Relaxed structures: P63/mmc Ru(10-10) on I41/amd Mo2N(100)

3 cells of Ru(10-10) on 1 of Mo2N(100), with [0001] along [010]; the film is strained by −0.3% and −2.3% in the plane and +0.9% along its normal. The learned potential PET-MAD placed the film on the substrate, for up to three pairs of terminations. DFT then relaxed up to 6 Å on each side of the interface, with the rest of the substrate held and the rest of the film rigid, and the same atoms of each slab alone.

The interface (Mo24N12Ru30), relaxed in r2SCAN+rVV10:
66
Lattice="4.2552 0 0 0 7.9133 0 0 0 36" pbc="T T F"
N 2.127 0.152 6.535
N 4.254 5.768 6.534
Mo 2.128 5.973 6.826
Mo 4.254 7.864 6.829
Mo 2.127 2.135 6.934
Mo 0.002 3.792 6.933
Mo 4.251 6.005 8.787
Mo 2.131 7.835 8.784
Mo 0.001 1.75 8.926
N 2.127 2.045 8.92
N 0 3.882 8.918
Mo 2.13 4.178 8.922
N 4.249 5.954 10.935
N 2.126 7.891 10.935
Mo 0.003 0.13 11.028
Mo 2.127 2.078 11.022
Mo 0.001 3.855 11.023
Mo 2.127 5.805 11.027
Mo 0.001 1.859 13.094
N 2.127 1.972 13.098
Mo 2.126 4.06 13.106
Mo 4.248 6.02 13.094
Mo 2.133 7.805 13.119
N 0 3.946 13.151
Mo 0.004 0.095 15.165
N 4.253 5.905 15.229
N 2.13 0.007 15.279
Mo 2.13 2.108 15.26
Mo 0.01 3.838 15.254
Mo 2.127 5.834 15.331
N 2.134 1.845 17.263
Mo 4.253 1.827 17.267
Mo 4.233 6.036 17.296
N 4.25 3.942 17.402
Mo 2.132 3.945 17.483
Mo 2.142 7.712 17.554
Ru 0.095 4.628 19.404
Ru 0.085 7.429 19.384
Ru 0.101 2.076 19.639
Ru 2.213 6.037 20.079
Ru 2.213 0.729 20.269
Ru 2.217 3.371 20.284
Ru 0.087 6.031 21.691
Ru 0.087 0.75 21.834
Ru 0.087 3.417 21.856
Ru 2.216 7.332 22.542
Ru 2.222 2.073 22.61
Ru 2.219 4.729 22.564
Ru 0.09 4.724 24.12
Ru 0.09 7.341 24.12
Ru 0.093 2.069 24.157
Ru 2.218 0.755 24.939
Ru 2.218 3.393 24.939
Ru 2.218 6.031 24.939
Ru 0.089 0.753 26.517
Ru 0.089 3.391 26.517
Ru 0.089 6.029 26.517
Ru 2.219 2.072 27.304
Ru 2.219 4.71 27.304
Ru 2.219 7.348 27.304
Ru 0.089 2.071 28.829
Ru 0.089 4.709 28.829
Ru 0.089 7.347 28.829
Ru 2.214 0.752 29.52
Ru 2.214 3.39 29.52
Ru 2.214 6.028 29.52

The strained slab of P63/mmc Ru(10-10) alone (Ru30), relaxed in r2SCAN+rVV10:
30
Lattice="4.2552 0 0 0 7.9133 0 0 0 23.04" pbc="T T F"
Ru 0.11 2.101 6.483
Ru 0.11 4.739 6.483
Ru 0.11 7.377 6.483
Ru 2.238 0.783 7.22
Ru 2.238 3.42 7.22
Ru 2.238 6.058 7.22
Ru 0.111 0.782 8.744
Ru 0.11 3.42 8.744
Ru 0.11 6.058 8.744
Ru 2.238 2.101 9.557
Ru 2.238 4.739 9.557
Ru 2.238 7.377 9.557
Ru 0.11 2.101 11.101
Ru 0.11 4.739 11.101
Ru 0.11 7.377 11.101
Ru 2.237 0.783 11.91
Ru 2.237 3.421 11.91
Ru 2.237 6.058 11.91
Ru 0.109 0.781 13.488
Ru 0.109 3.419 13.488
Ru 0.109 6.057 13.488
Ru 2.239 2.1 14.275
Ru 2.239 4.738 14.275
Ru 2.239 7.375 14.275
Ru 0.109 2.099 15.8
Ru 0.109 4.737 15.8
Ru 0.109 7.375 15.8
Ru 2.234 0.78 16.491
Ru 2.234 3.418 16.491
Ru 2.234 6.056 16.491
